Relaxed structures from a DFT study of Mn at the coincidence interface of Ru(0001) with β-Si3N4(0001)

They can include metastable forms and reference structures, such as a clean host or a free molecule. Learned potentials proposed many of the starting structures, and made any amorphous part.

A periodic cell (MnN96Ru149Si72, net moment 2.4 μB), relaxed in r2SCAN with the first 67 atoms held:
318
Lattice="13.5215 0 0 -6.7608 11.71 0 0 0 24.551" pbc="T T T"
Ru 2.24 0.791 0.638
Ru 4.955 5.45 0.638
Ru -3.128 5.488 0.618
Ru -0.438 5.472 0.638
Ru 6.314 7.772 0.618
Ru -3.189 10.163 0.618
Ru 4.944 0.763 0.735
Ru -0.457 0.888 0.662
Ru -1.814 3.144 0.735
Ru 6.22 3.066 0.662
Ru 9.002 3.11 0.68
Ru 7.588 5.405 0.707
Ru -1.715 7.775 0.707
Ru 0.995 7.759 0.662
Ru 3.627 7.806 0.735
Ru -0.434 10.147 0.68
Ru -5.877 10.243 0.707
Ru 4.95 10.166 0.68
Ru 7.614 0.785 0.839
Ru 10.392 0.82 0.839
Ru 3.578 3.05 0.823
Ru 0.849 3.183 0.823
Ru 2.329 5.48 0.823
Ru -4.508 7.808 0.788
Ru 2.273 10.108 0.839
N 11.282 1.07 21.818
N 2.063 1.39 21.819
N 6.953 1.432 21.818
N 4.525 4.998 21.819
N 0.169 5.326 21.819
N 8.827 5.316 21.804
N -2.257 8.893 21.804
N 2.044 9.211 21.818
N 6.948 9.215 21.804
Si 9.543 3.704 21.879
Si -1.563 5.524 21.944
Si 5.563 6.399 21.944
Si 5.194 9.401 21.879
Si -1.219 10.318 21.879
Si -4.003 11.5 21.944
N 4.497 0.027 22.009
Si 5.221 1.648 21.953
Si -1.186 2.462 21.953
N -2.228 3.9 22.009
Si 2.723 7.603 21.953
N 4.488 7.787 22.009
N 9.013 0.001 23.216
Si 10.805 0.17 23.215
Si 7.971 1.469 23.215
N 8.974 2.833 23.203
N 2.252 3.904 23.213
Si 8.375 6.158 23.232
N -4.508 7.808 23.184
Si -2.761 8.08 23.232
Si 7.904 9.185 23.232
Si 1.502 10.075 23.215
N -0.181 10.261 23.203
N 4.724 10.329 23.203
Si 1.597 2.174 23.281
Si 4.079 4.202 23.281
Si 1.082 5.337 23.281
N -0.166 2.264 23.372
N 4.882 2.631 23.372
N -2.109 6.414 23.38
N 6.606 6.427 23.38
N 2.041 6.818 23.372
N -4.501 10.583 23.38
Ru 10.341 3.924 2.735
Ru 4.983 8.604 2.736
Ru -1.805 10.901 2.737
Ru 0.913 1.543 2.779
Ru 3.594 1.509 2.806
Ru 6.288 1.57 2.786
Ru 11.734 1.579 2.787
Ru -0.495 3.94 2.808
Ru 2.252 3.906 2.82
Ru 4.966 3.927 2.779
Ru 7.649 3.891 2.771
Ru -1.83 6.236 2.846
Ru 0.876 6.246 2.78
Ru 9.012 6.204 2.757
Ru 3.656 6.265 2.809
Ru 6.31 6.273 2.84
Ru -3.118 8.609 2.759
Ru -0.433 8.589 2.764
Ru 2.256 8.568 2.787
Ru 7.625 8.615 2.756
Ru -4.489 10.917 2.844
Ru 6.3 10.948 2.763
Ru 8.992 1.583 2.862
Ru 0.893 10.904 2.864
Ru 3.631 10.941 2.863
Ru 2.246 0.779 4.909
Ru 4.956 0.772 4.934
Ru 7.641 0.782 4.94
Ru 10.368 0.795 4.931
Ru 13.063 0.785 4.925
Ru 0.883 3.117 4.924
Ru 3.61 3.116 4.926
Ru 6.304 3.122 4.924
Ru 9.011 3.144 4.92
Ru 11.704 3.123 4.935
Ru -0.458 5.472 4.912
Ru 2.248 5.481 4.926
Ru 4.957 5.465 4.918
Ru 7.66 5.458 4.903
Ru 10.352 5.455 4.933
Ru -1.805 7.817 4.907
Ru 0.897 7.808 4.929
Ru 3.605 7.819 4.935
Ru 6.299 7.825 4.918
Ru 9.009 7.81 4.905
Ru -3.148 10.147 4.921
Ru -0.474 10.142 4.926
Ru 2.258 10.139 4.934
Ru 4.97 10.138 4.922
Ru 7.647 10.15 4.906
Ru 2.247 3.909 7.045
Ru 9.016 6.263 7.036
Ru -3.177 8.584 7.048
Ru 7.669 8.578 7.05
Ru 0.894 1.569 7.09
Ru 3.603 1.583 7.095
Ru 6.306 1.58 7.082
Ru 9.016 1.563 7.084
Ru 11.732 1.551 7.094
Ru -0.442 3.893 7.095
Ru 4.942 3.906 7.08
Ru 7.666 3.904 7.072
Ru 10.371 3.896 7.065
Ru 0.901 6.25 7.091
Ru 3.582 6.244 7.095
Ru 6.304 6.249 7.067
Ru -1.81 6.255 7.09
Ru -0.459 8.6 7.07
Ru 2.228 8.584 7.091
Ru 4.933 8.595 7.07
Ru -4.518 10.93 7.081
Ru -1.8 10.944 7.072
Ru 0.891 10.939 7.09
Ru 3.598 10.931 7.09
Ru 6.297 10.929 7.067
Ru 7.718 5.448 9.137
Ru 6.311 7.827 9.137
Ru 2.242 0.805 9.162
Ru 7.66 0.807 9.217
Ru 10.367 0.775 9.214
Ru 4.951 0.852 9.206
Ru -1.754 3.087 9.211
Ru 9.005 3.121 9.188
Ru 6.321 3.178 9.213
Ru 4.932 5.447 9.162
Ru -0.435 5.459 9.162
Ru 10.328 5.462 9.169
Ru 0.853 7.81 9.249
Ru 3.534 7.785 9.212
Ru 9.002 7.8 9.238
Ru -1.835 7.867 9.158
Ru -3.16 10.134 9.151
Ru 2.229 10.15 9.218
Ru 7.616 10.101 9.154
Ru -0.451 10.159 9.213
Ru 4.939 10.157 9.21
Ru 13.087 0.75 9.251
Ru 0.896 3.095 9.261
Ru 3.622 3.139 9.256
Ru 2.217 5.487 9.263
Ru -1.848 6.276 11.114
Ru 6.347 6.277 11.095
Ru -4.523 10.882 11.113
Ru 10.495 3.909 11.239
Ru 4.896 8.479 11.222
Ru -1.878 11.042 11.217
Ru 11.713 1.424 11.286
Ru 9.028 1.52 11.267
Ru 6.414 1.665 11.268
Ru 2.256 3.909 11.256
Ru 9.02 6.172 11.324
Ru -3.127 8.636 11.311
Ru -0.558 8.568 11.335
Ru 7.587 8.592 11.311
Ru 2.123 8.66 11.29
Ru 3.532 10.945 11.263
Ru 6.379 10.863 11.326
Ru 0.921 10.989 11.269
Ru 0.968 1.51 11.361
Ru 3.558 1.659 11.377
Ru -0.357 3.899 11.368
Ru 4.933 3.991 11.356
Ru 0.818 6.221 11.354
Ru 3.538 6.18 11.375
Mn 7.659 4.007 11.465
N 2.113 1.389 13.224
N 4.513 5.029 13.223
N 0.178 5.308 13.222
N -2.14 8.77 13.223
N 7.019 9.363 13.228
N 11.335 1.208 13.326
N 6.847 1.406 13.312
Si 5.131 1.558 13.322
Si -1.173 2.593 13.327
N 8.687 5.252 13.255
Si -1.551 5.598 13.285
Si 5.647 6.373 13.277
Si 2.879 7.554 13.333
N 2.169 9.116 13.324
Si 5.311 9.527 13.312
Si -1.137 10.166 13.307
Si -4.031 11.451 13.283
Si 9.454 3.725 13.36
N 11.198 3.976 13.369
N 4.648 7.875 13.356
N -2.234 11.57 13.355
N 2.268 3.903 14.526
Si 10.781 0.254 14.628
Si 7.937 1.391 14.627
Si 1.588 2.294 14.624
Si 4.002 4.115 14.62
Si 1.22 5.304 14.622
Si 8.298 6.195 14.646
N -4.493 7.801 14.578
Si -2.74 7.971 14.638
Si 8.01 9.24 14.641
Si 1.612 10.066 14.628
N 2.268 11.709 14.55
N -0.155 2.514 14.731
N 4.684 2.492 14.721
N 8.973 2.817 14.729
N -2.026 6.393 14.747
N 6.571 6.375 14.744
N 2.284 6.702 14.728
N -0.144 10.227 14.707
N 4.756 10.362 14.707
N -4.497 10.646 14.745
N 4.53 0.002 16.111
N 11.283 1.054 16.115
N 2.038 1.43 16.102
N 6.985 1.427 16.112
Si 5.234 1.623 16.14
Si -1.192 2.472 16.144
Si 9.514 3.709 16.137
N -2.243 3.894 16.119
N 4.522 4.939 16.098
N 0.241 5.34 16.097
N 8.795 5.325 16.104
Si -1.52 5.51 16.146
Si 5.55 6.38 16.142
Si 2.757 7.615 16.145
N 4.513 7.814 16.112
N -2.235 8.846 16.091
N 2.052 9.23 16.116
N 6.996 9.246 16.09
Si 5.237 9.435 16.118
Si -1.191 10.274 16.117
Si -3.99 11.529 16.145
N 9.023 0 17.53
Si 10.781 0.194 17.538
Si 7.976 1.424 17.541
Si 1.549 2.287 17.541
N 2.263 3.903 17.523
Si 4.019 4.093 17.538
Si 1.221 5.33 17.54
Si 8.305 6.191 17.534
N -4.499 7.807 17.521
Si -2.741 7.994 17.528
Si 7.982 9.236 17.53
Si 1.551 10.091 17.539
N -0.21 2.458 17.584
N 4.75 2.484 17.579
N 9.005 2.864 17.566
N -2.006 6.382 17.578
N 6.541 6.362 17.579
N 2.248 6.768 17.583
N -0.211 10.262 17.555
N 4.753 10.292 17.553
N -4.51 10.678 17.579
N 4.51 0.003 19.029
N 11.293 1.036 18.982
N 2.023 1.423 18.985
N 6.986 1.45 18.981
Si 5.225 1.62 19.026
Si -1.202 2.476 19.027
Si 9.518 3.716 18.997
N -2.246 3.905 19.032
N 4.526 4.94 18.983
N 0.228 5.349 18.982
N 8.781 5.326 18.973
Si -1.532 5.521 19.023
Si 5.553 6.379 19.022
Si 2.753 7.615 19.028
N 4.511 7.804 19.03
N -2.234 8.842 18.967
N 2.018 9.225 18.983
N 6.989 9.254 18.967
Si 5.226 9.421 18.989
Si -1.208 10.285 18.989
Si -4.006 11.523 19.024
N 9.016 0.001 20.439
Si 10.779 0.181 20.407
Si 7.978 1.436 20.409
Si 1.541 2.287 20.419
N 9.02 2.866 20.423
N 2.255 3.904 20.442
Si 4.014 4.095 20.417
Si 1.211 5.332 20.419
Si 8.298 6.196 20.399
N -4.506 7.808 20.418
Si -2.75 7.993 20.396
Si 7.978 9.235 20.398
Si 1.53 10.094 20.408
N -0.229 10.281 20.421
N 4.735 10.274 20.419
N -0.214 2.463 20.472
N 4.739 2.486 20.469
N -2.027 6.383 20.466
N 6.542 6.375 20.468
N 2.242 6.763 20.471
N -4.51 10.666 20.467

A slab (MnN96Ru149Si72, net moment 3.1 μB), relaxed in r2SCAN with the first 67 atoms held:
318
Lattice="13.5215 0 0 -6.7608 11.71 0 0 0 35.77" pbc="T T F"
N 11.282 1.07 15.294
N 2.063 1.39 15.295
N 6.953 1.432 15.294
N 4.525 4.998 15.295
N 0.169 5.326 15.295
N 8.827 5.316 15.28
N -2.257 8.893 15.28
N 2.044 9.211 15.294
N 6.948 9.215 15.28
Si 5.221 1.648 15.429
Si -1.186 2.462 15.429
Si 9.543 3.704 15.356
Si -1.563 5.524 15.421
Si 5.563 6.399 15.421
Si 2.723 7.604 15.429
Si 5.194 9.401 15.356
Si -1.219 10.318 15.356
Si -4.003 11.5 15.421
N 4.496 0.027 15.486
N -2.228 3.9 15.486
N 4.488 7.787 15.486
N 9.013 0.001 16.692
Si 10.805 0.17 16.692
Si 7.971 1.469 16.692
N 8.974 2.833 16.679
N 2.252 3.904 16.69
Si 8.375 6.158 16.708
N -4.508 7.808 16.66
Si -2.761 8.08 16.708
Si 7.904 9.185 16.708
Si 1.502 10.075 16.692
N -0.181 10.261 16.679
N 4.724 10.329 16.679
Si 1.597 2.174 16.758
N -0.166 2.264 16.848
N 4.882 2.631 16.848
Si 4.079 4.202 16.758
Si 1.082 5.337 16.758
N 2.041 6.818 16.848
N -2.109 6.414 16.856
N 6.606 6.427 16.856
N -4.501 10.583 16.856
Ru -3.128 5.488 18.645
Ru 6.313 7.772 18.645
Ru -3.189 10.163 18.645
Ru 2.24 0.791 18.666
Ru -0.457 0.888 18.69
Ru 6.22 3.066 18.69
Ru 9.002 3.11 18.708
Ru 4.955 5.45 18.666
Ru 7.588 5.405 18.734
Ru -0.438 5.472 18.666
Ru -1.716 7.775 18.734
Ru 0.995 7.76 18.69
Ru -0.434 10.147 18.708
Ru -5.877 10.243 18.734
Ru 4.95 10.166 18.708
Ru 4.944 0.763 18.763
Ru 3.578 3.05 18.85
Ru -1.814 3.144 18.763
Ru 0.849 3.183 18.85
Ru 2.329 5.48 18.85
Ru -4.508 7.808 18.815
Ru 3.627 7.806 18.763
Ru 7.614 0.785 18.866
Ru 10.392 0.82 18.866
Ru 2.272 10.108 18.866
N 4.504 0.002 6.5
N -2.254 3.906 6.499
N 4.506 7.806 6.5
N 11.256 1.063 6.699
N 2.049 1.436 6.706
N 6.971 1.412 6.7
N 4.491 4.963 6.706
N 0.216 5.314 6.705
N 8.809 5.338 6.694
N -2.268 8.867 6.694
N 2.051 9.238 6.699
N 6.976 9.219 6.694
Si 2.808 0.046 6.944
Si 5.389 1.449 6.945
Si 12.079 2.415 6.945
Si 9.569 3.949 6.933
Si -1.367 5.352 6.944
Si 5.315 6.315 6.944
Si 2.81 7.849 6.945
Si 5.392 9.256 6.933
Si -1.445 10.219 6.934
Si 10.762 0.187 8.049
Si 7.977 1.423 8.049
Si 8.298 6.202 8.045
Si -2.76 7.992 8.045
Si 7.979 9.23 8.045
Si 1.538 10.103 8.049
N 9.013 0.001 8.077
Si 1.537 2.298 8.057
N 9.059 2.851 8.139
N 2.252 3.905 8.087
Si 4 4.089 8.057
Si 1.218 5.327 8.057
N -4.509 7.808 8.072
N 4.697 10.246 8.14
N -0.239 10.326 8.14
N 4.696 2.439 8.154
N -0.239 2.521 8.154
N -2.064 6.342 8.151
N 6.521 6.423 8.151
N 2.299 6.753 8.154
N -4.462 10.658 8.151
N 4.505 0.001 9.553
N 11.293 1.004 9.569
N 1.978 1.429 9.576
N 7.005 1.475 9.569
Si 5.247 1.623 9.623
Si -1.221 2.451 9.623
Si 9.49 3.737 9.606
N -2.255 3.905 9.553
N 4.533 4.905 9.576
N 8.738 5.332 9.562
N 0.245 5.38 9.576
Si -1.512 5.526 9.621
Si 5.539 6.354 9.621
Si 2.73 7.639 9.623
N 4.506 7.807 9.553
N -2.228 8.808 9.562
N 1.98 9.235 9.568
N 7.006 9.283 9.562
Si 5.249 9.43 9.606
Si -1.222 10.257 9.606
Si -4.031 11.544 9.621
N 9.013 0.001 11.02
Si 10.768 0.186 11.005
Si 7.976 1.429 11.005
Si 1.534 2.293 11.013
N -0.229 2.47 11.049
N 4.736 2.473 11.05
N 9.012 2.868 11.026
N 2.252 3.905 11.025
Si 4.007 4.088 11.013
Si 1.216 5.333 11.013
Si 8.293 6.198 10.998
N -2.024 6.376 11.046
N 6.531 6.372 11.046
N 2.25 6.771 11.049
N -4.509 7.808 11.005
Si -2.755 7.99 10.998
Si 7.978 9.236 10.998
Si 1.534 10.099 11.005
N -0.23 10.277 11.027
N 4.735 10.279 11.027
N -4.511 10.675 11.046
N 11.289 1.031 12.45
N 6.983 1.457 12.45
N 8.771 5.327 12.44
N -2.239 8.839 12.44
N 2.006 9.225 12.45
N 6.986 9.258 12.44
N 4.503 0.003 12.497
N 2.009 1.422 12.458
Si 5.223 1.619 12.5
Si -1.212 2.475 12.5
Si 9.512 3.72 12.467
N -2.252 3.906 12.497
N 4.524 4.935 12.458
N 0.224 5.357 12.458
Si -1.536 5.52 12.497
Si 5.545 6.377 12.496
Si 2.746 7.62 12.5
N 4.506 7.804 12.497
Si 5.223 9.419 12.467
Si -1.218 10.284 12.467
Si -4.014 11.527 12.496
N 9.013 0.001 13.916
Si 10.776 0.182 13.882
Si 7.975 1.437 13.882
Si 1.538 2.287 13.895
N -0.219 2.464 13.943
N 4.735 2.485 13.943
N 9.019 2.867 13.894
N 2.252 3.905 13.924
Si 4.011 4.094 13.895
Si 1.209 5.333 13.895
Si 8.296 6.196 13.872
N -2.031 6.381 13.94
N 6.539 6.376 13.94
N 2.241 6.765 13.943
N -4.508 7.808 13.895
Si -2.754 7.993 13.873
Si 7.975 9.235 13.872
Si 1.528 10.094 13.882
N -0.233 10.283 13.894
N 4.732 10.273 13.894
N -4.511 10.667 13.939
Ru 0.914 1.538 20.807
Ru 3.59 1.502 20.828
Ru 6.286 1.566 20.815
Ru 11.733 1.577 20.816
Ru -0.496 3.942 20.828
Ru 4.968 3.925 20.807
Ru 7.65 3.886 20.793
Ru 10.339 3.918 20.768
Ru 0.873 6.242 20.806
Ru 9.007 6.204 20.802
Ru 3.661 6.261 20.828
Ru -3.117 8.604 20.789
Ru -0.436 8.583 20.798
Ru 2.259 8.563 20.817
Ru 4.986 8.599 20.772
Ru 7.626 8.611 20.79
Ru -1.806 10.896 20.767
Ru 6.303 10.945 20.794
Ru 8.991 1.582 20.89
Ru 2.252 3.901 20.854
Ru -1.828 6.235 20.87
Ru 6.314 6.271 20.87
Ru -4.489 10.911 20.87
Ru 0.894 10.897 20.887
Ru 3.633 10.936 20.889
Ru 2.248 0.773 22.944
Ru 0.882 3.119 22.948
Ru 3.618 3.111 22.947
Ru -0.454 5.471 22.943
Ru 2.256 5.483 22.946
Ru 4.963 5.465 22.942
Ru 7.667 5.461 22.939
Ru 10.346 5.459 22.945
Ru -3.143 10.142 22.946
Ru 7.655 10.151 22.94
Ru 4.961 0.764 22.963
Ru 7.646 0.776 22.959
Ru 10.368 0.796 22.959
Ru 13.066 0.784 22.953
Ru 6.307 3.117 22.952
Ru 9.012 3.145 22.968
Ru 11.701 3.127 22.963
Ru -1.802 7.812 22.951
Ru 0.905 7.809 22.954
Ru 3.617 7.819 22.965
Ru 6.31 7.824 22.957
Ru 9.013 7.805 22.959
Ru -0.471 10.137 22.955
Ru 2.265 10.14 22.959
Ru 4.976 10.14 22.955
Ru 0.902 1.56 25.108
Ru 3.603 1.558 25.106
Ru 6.306 1.562 25.112
Ru 9.011 1.562 25.12
Ru 11.721 1.56 25.113
Ru -0.452 3.903 25.109
Ru 2.252 3.903 25.084
Ru 4.955 3.903 25.11
Ru 7.657 3.903 25.102
Ru 10.363 3.905 25.106
Ru -1.806 6.243 25.109
Ru 0.899 6.239 25.11
Ru 3.606 6.24 25.108
Ru 6.309 6.246 25.108
Ru 9.011 6.242 25.119
Ru -3.153 8.585 25.095
Ru -0.456 8.582 25.113
Ru 2.251 8.581 25.114
Ru 4.963 8.586 25.118
Ru 7.66 8.588 25.095
Ru -4.507 10.922 25.117
Ru -1.805 10.922 25.11
Ru 0.902 10.924 25.115
Ru 3.603 10.926 25.115
Ru 6.311 10.927 25.107
Ru 2.252 0.782 27.23
Ru 4.958 0.774 27.247
Ru 7.66 0.775 27.24
Ru 10.366 0.775 27.24
Ru 13.07 0.776 27.245
Ru 0.903 3.117 27.234
Ru 3.601 3.116 27.234
Ru 6.305 3.118 27.246
Ru 9.011 3.128 27.246
Ru 11.719 3.118 27.249
Ru -0.45 5.457 27.235
Ru 2.253 5.464 27.238
Ru 4.954 5.458 27.235
Ru 7.673 5.468 27.226
Ru 10.35 5.47 27.229
Ru -1.812 7.8 27.245
Ru 0.899 7.799 27.248
Ru 6.317 7.801 27.248
Ru 9.012 7.788 27.237
Ru -3.156 10.145 27.241
Ru -0.452 10.144 27.241
Ru 2.252 10.144 27.248
Ru 4.958 10.147 27.241
Ru 7.66 10.146 27.239
Ru 3.606 7.801 27.251
Ru 0.9 1.559 29.285
Ru 3.604 1.554 29.284
Ru 6.32 1.576 29.287
Ru 9.012 1.558 29.293
Ru 11.707 1.574 29.287
Ru -0.446 3.892 29.282
Ru 2.253 3.9 29.277
Ru 4.948 3.891 29.281
Ru 7.639 3.865 29.288
Ru 10.387 3.867 29.289
Ru -1.759 6.236 29.292
Ru 0.878 6.239 29.288
Ru 3.629 6.241 29.288
Ru 6.262 6.235 29.293
Ru -3.141 8.62 29.289
Ru -0.454 8.583 29.293
Ru 2.25 8.583 29.288
Ru 4.96 8.584 29.294
Ru 7.647 8.62 29.288
Ru -4.51 10.934 29.286
Ru -1.817 10.904 29.287
Ru 0.904 10.923 29.289
Ru 3.6 10.924 29.29
Ru 6.321 10.905 29.287
Mn 9.012 6.241 29.497

A slab (MnN96Ru149Si72, net moment 1.8 μB), relaxed in r2SCAN with the first 67 atoms held:
318
Lattice="13.5215 0 0 -6.7608 11.71 0 0 0 35.77" pbc="T T F"
N 11.282 1.07 15.294
N 2.063 1.39 15.295
N 6.953 1.432 15.294
N 4.525 4.998 15.295
N 0.169 5.326 15.295
N 8.827 5.316 15.28
N -2.257 8.893 15.28
N 2.044 9.211 15.294
N 6.948 9.215 15.28
Si 5.221 1.648 15.429
Si -1.186 2.462 15.429
Si 9.543 3.704 15.356
Si -1.563 5.524 15.421
Si 5.563 6.399 15.421
Si 2.723 7.604 15.429
Si 5.194 9.401 15.356
Si -1.219 10.318 15.356
Si -4.003 11.5 15.421
N 4.496 0.027 15.486
N -2.228 3.9 15.486
N 4.488 7.787 15.486
N 9.013 0.001 16.692
Si 10.805 0.17 16.692
Si 7.971 1.469 16.692
N 8.974 2.833 16.679
N 2.252 3.904 16.69
Si 8.375 6.158 16.708
N -4.508 7.808 16.66
Si -2.761 8.08 16.708
Si 7.904 9.185 16.708
Si 1.502 10.075 16.692
N -0.181 10.261 16.679
N 4.724 10.329 16.679
Si 1.597 2.174 16.758
N -0.166 2.264 16.848
N 4.882 2.631 16.848
Si 4.079 4.202 16.758
Si 1.082 5.337 16.758
N 2.041 6.818 16.848
N -2.109 6.414 16.856
N 6.606 6.427 16.856
N -4.501 10.583 16.856
Ru -3.128 5.488 18.645
Ru 6.313 7.772 18.645
Ru -3.189 10.163 18.645
Ru 2.24 0.791 18.666
Ru -0.457 0.888 18.69
Ru 6.22 3.066 18.69
Ru 9.002 3.11 18.708
Ru 4.955 5.45 18.666
Ru 7.588 5.405 18.734
Ru -0.438 5.472 18.666
Ru -1.716 7.775 18.734
Ru 0.995 7.76 18.69
Ru -0.434 10.147 18.708
Ru -5.877 10.243 18.734
Ru 4.95 10.166 18.708
Ru 4.944 0.763 18.763
Ru 3.578 3.05 18.85
Ru -1.814 3.144 18.763
Ru 0.849 3.183 18.85
Ru 2.329 5.48 18.85
Ru -4.508 7.808 18.815
Ru 3.627 7.806 18.763
Ru 7.614 0.785 18.866
Ru 10.392 0.82 18.866
Ru 2.272 10.108 18.866
N 4.504 0.002 6.499
N -2.254 3.906 6.499
N 4.506 7.806 6.498
N 11.256 1.063 6.699
N 2.049 1.436 6.705
N 6.971 1.412 6.699
N 4.491 4.963 6.705
N 0.215 5.314 6.705
N 8.809 5.338 6.693
N -2.268 8.867 6.693
N 2.05 9.238 6.699
N 6.975 9.219 6.693
Si 2.808 0.046 6.944
Si 5.389 1.449 6.945
Si 12.079 2.415 6.944
Si 9.569 3.948 6.932
Si -1.368 5.352 6.944
Si 5.315 6.315 6.944
Si 2.81 7.849 6.944
Si 5.392 9.256 6.932
Si -1.445 10.219 6.933
Si 10.762 0.187 8.048
Si 7.977 1.423 8.048
Si 8.297 6.201 8.045
Si -2.76 7.992 8.045
Si 7.979 9.23 8.045
Si 1.538 10.103 8.048
N 9.013 0.001 8.077
Si 1.537 2.299 8.057
N 9.059 2.851 8.139
N 2.252 3.905 8.088
Si 4 4.089 8.057
Si 1.218 5.327 8.057
N 6.521 6.424 8.15
N -4.509 7.808 8.071
N 4.697 10.246 8.139
N -0.239 10.326 8.139
N -4.462 10.658 8.15
N 4.695 2.439 8.154
N -0.239 2.522 8.153
N -2.064 6.342 8.15
N 2.3 6.753 8.153
N 4.505 0.001 9.552
N 11.294 1.003 9.568
N 1.977 1.428 9.575
N 7.004 1.475 9.568
Si 5.247 1.623 9.622
Si -1.221 2.452 9.622
Si 9.49 3.737 9.605
N -2.255 3.905 9.552
N 4.534 4.904 9.575
N 8.738 5.332 9.562
N 0.245 5.381 9.575
Si -1.513 5.526 9.62
Si 5.539 6.354 9.62
Si 2.73 7.639 9.622
N 4.506 7.807 9.552
N -2.228 8.808 9.562
N 1.979 9.235 9.568
N 7.006 9.284 9.562
Si 5.248 9.43 9.605
Si -1.222 10.257 9.605
Si -4.031 11.543 9.62
N 9.013 0.001 11.019
Si 10.768 0.186 11.004
Si 7.975 1.429 11.004
Si 1.533 2.293 11.013
N -0.229 2.471 11.049
N 4.735 2.473 11.049
N 9.012 2.867 11.026
N 2.252 3.905 11.024
Si 4.007 4.088 11.013
Si 1.216 5.333 11.013
Si 8.293 6.198 10.998
N -2.026 6.375 11.046
N 6.53 6.374 11.046
N 2.252 6.77 11.049
N -4.509 7.808 11.004
Si -2.755 7.99 10.998
Si 7.978 9.236 10.998
Si 1.534 10.098 11.004
N -0.23 10.277 11.026
N 4.734 10.279 11.026
N -4.51 10.675 11.046
N 11.29 1.031 12.449
N 6.983 1.458 12.45
N 8.77 5.326 12.44
N -2.239 8.838 12.44
N 2.005 9.225 12.449
N 6.986 9.259 12.44
N 4.502 0.003 12.497
N 2.008 1.421 12.458
Si 5.222 1.619 12.5
Si -1.212 2.475 12.5
Si 9.512 3.72 12.466
N -2.252 3.906 12.497
N 4.525 4.935 12.458
N 0.224 5.358 12.458
Si -1.536 5.52 12.496
Si 5.545 6.377 12.496
Si 2.747 7.62 12.5
N 4.506 7.804 12.497
Si 5.223 9.419 12.466
Si -1.218 10.284 12.466
Si -4.014 11.526 12.496
N 9.013 0.001 13.916
Si 10.776 0.182 13.882
Si 7.975 1.437 13.882
Si 1.537 2.287 13.894
N -0.219 2.465 13.943
N 4.735 2.484 13.943
N 9.019 2.867 13.893
N 2.252 3.905 13.923
Si 4.011 4.094 13.894
Si 1.209 5.333 13.894
Si 8.296 6.196 13.872
N -2.031 6.381 13.939
N 6.539 6.376 13.939
N 2.241 6.765 13.943
N -4.508 7.808 13.895
Si -2.754 7.993 13.872
Si 7.975 9.235 13.872
Si 1.527 10.094 13.882
N -0.233 10.283 13.893
N 4.731 10.273 13.893
N -4.511 10.667 13.939
Ru 0.914 1.537 20.808
Ru 3.591 1.501 20.829
Ru 6.286 1.565 20.814
Ru 11.734 1.574 20.817
Ru -0.494 3.941 20.834
Ru 4.968 3.925 20.807
Ru 7.648 3.888 20.795
Ru 10.34 3.92 20.767
Ru 0.873 6.242 20.807
Ru 9.008 6.202 20.79
Ru 3.661 6.261 20.828
Ru -3.118 8.603 20.791
Ru -0.434 8.584 20.794
Ru 2.259 8.562 20.817
Ru 4.984 8.6 20.768
Ru 7.627 8.61 20.79
Ru -1.807 10.896 20.767
Ru 6.304 10.946 20.793
Ru 8.99 1.58 20.887
Ru 2.251 3.902 20.853
Ru -1.828 6.235 20.871
Ru 6.312 6.27 20.871
Ru -4.492 10.912 20.875
Ru 0.893 10.898 20.887
Ru 3.634 10.937 20.893
Ru 2.248 0.774 22.943
Ru 0.884 3.117 22.946
Ru 3.618 3.111 22.947
Ru -0.457 5.471 22.945
Ru 2.256 5.483 22.946
Ru 4.963 5.465 22.943
Ru 7.665 5.461 22.939
Ru 10.348 5.46 22.945
Ru -1.802 7.811 22.94
Ru 6.311 7.823 22.946
Ru -3.143 10.139 22.947
Ru 7.655 10.149 22.938
Ru 4.962 0.764 22.964
Ru 7.645 0.776 22.957
Ru 10.367 0.796 22.956
Ru 13.067 0.781 22.969
Ru 6.306 3.117 22.952
Ru 9.011 3.144 22.952
Ru 11.699 3.129 22.961
Ru 0.906 7.808 22.953
Ru 3.616 7.817 22.964
Ru 9.013 7.805 22.958
Ru -0.471 10.138 22.954
Ru 2.264 10.139 22.958
Ru 4.977 10.139 22.952
Ru 0.899 1.556 25.096
Ru 3.602 1.558 25.107
Ru 6.306 1.561 25.116
Ru 9.012 1.56 25.112
Ru 11.726 1.556 25.1
Ru -0.451 3.899 25.107
Ru 2.253 3.9 25.086
Ru 4.953 3.901 25.11
Ru 7.659 3.902 25.106
Ru 10.361 3.903 25.11
Ru -1.808 6.242 25.113
Ru 0.9 6.238 25.109
Ru 3.605 6.239 25.11
Ru 6.31 6.245 25.113
Ru 9.011 6.242 25.104
Ru -3.155 8.582 25.1
Ru -0.453 8.582 25.107
Ru 2.251 8.578 25.112
Ru 4.962 8.586 25.111
Ru 7.661 8.586 25.101
Ru -4.51 10.924 25.114
Ru -1.805 10.922 25.111
Ru 0.901 10.924 25.114
Ru 3.607 10.928 25.113
Ru 6.313 10.93 25.096
Ru 2.253 0.774 27.235
Ru 4.949 0.775 27.25
Ru 7.668 0.776 27.24
Ru 10.364 0.773 27.239
Ru -1.802 3.121 27.248
Ru 0.896 3.119 27.238
Ru 3.604 3.116 27.24
Ru 6.307 3.12 27.248
Ru 9.011 3.119 27.241
Ru -0.453 5.46 27.233
Ru 2.25 5.454 27.241
Ru 4.957 5.459 27.236
Ru 7.661 5.46 27.239
Ru 10.365 5.456 27.242
Ru -1.809 7.802 27.237
Ru 0.9 7.799 27.246
Ru 6.311 7.804 27.241
Ru -5.856 10.143 27.238
Ru -3.157 10.14 27.24
Ru -0.452 10.143 27.238
Ru 2.252 10.143 27.24
Ru 4.955 10.148 27.239
Mn -0.45 0.777 27.261
Ru 3.609 7.807 27.251
Ru 9.01 7.808 27.253
Ru 0.893 1.554 29.281
Ru 3.6 1.555 29.288
Ru 6.309 1.554 29.284
Ru 9.018 1.556 29.289
Ru 11.724 1.552 29.281
Ru -0.453 3.906 29.276
Ru 2.25 3.892 29.28
Ru 4.958 3.899 29.287
Ru 7.656 3.902 29.287
Ru 10.366 3.895 29.287
Ru -1.803 6.242 29.291
Ru 0.903 6.241 29.286
Ru 3.601 6.243 29.283
Ru 6.307 6.232 29.292
Ru 9.015 6.242 29.285
Ru -3.153 8.581 29.29
Ru -0.454 8.583 29.283
Ru 2.247 8.578 29.287
Ru 4.962 8.589 29.288
Ru 7.658 8.587 29.289
Ru -4.503 10.923 29.282
Ru -1.803 10.92 29.287
Ru 0.898 10.923 29.288
Ru 3.597 10.922 29.278
Ru 6.31 10.928 29.28
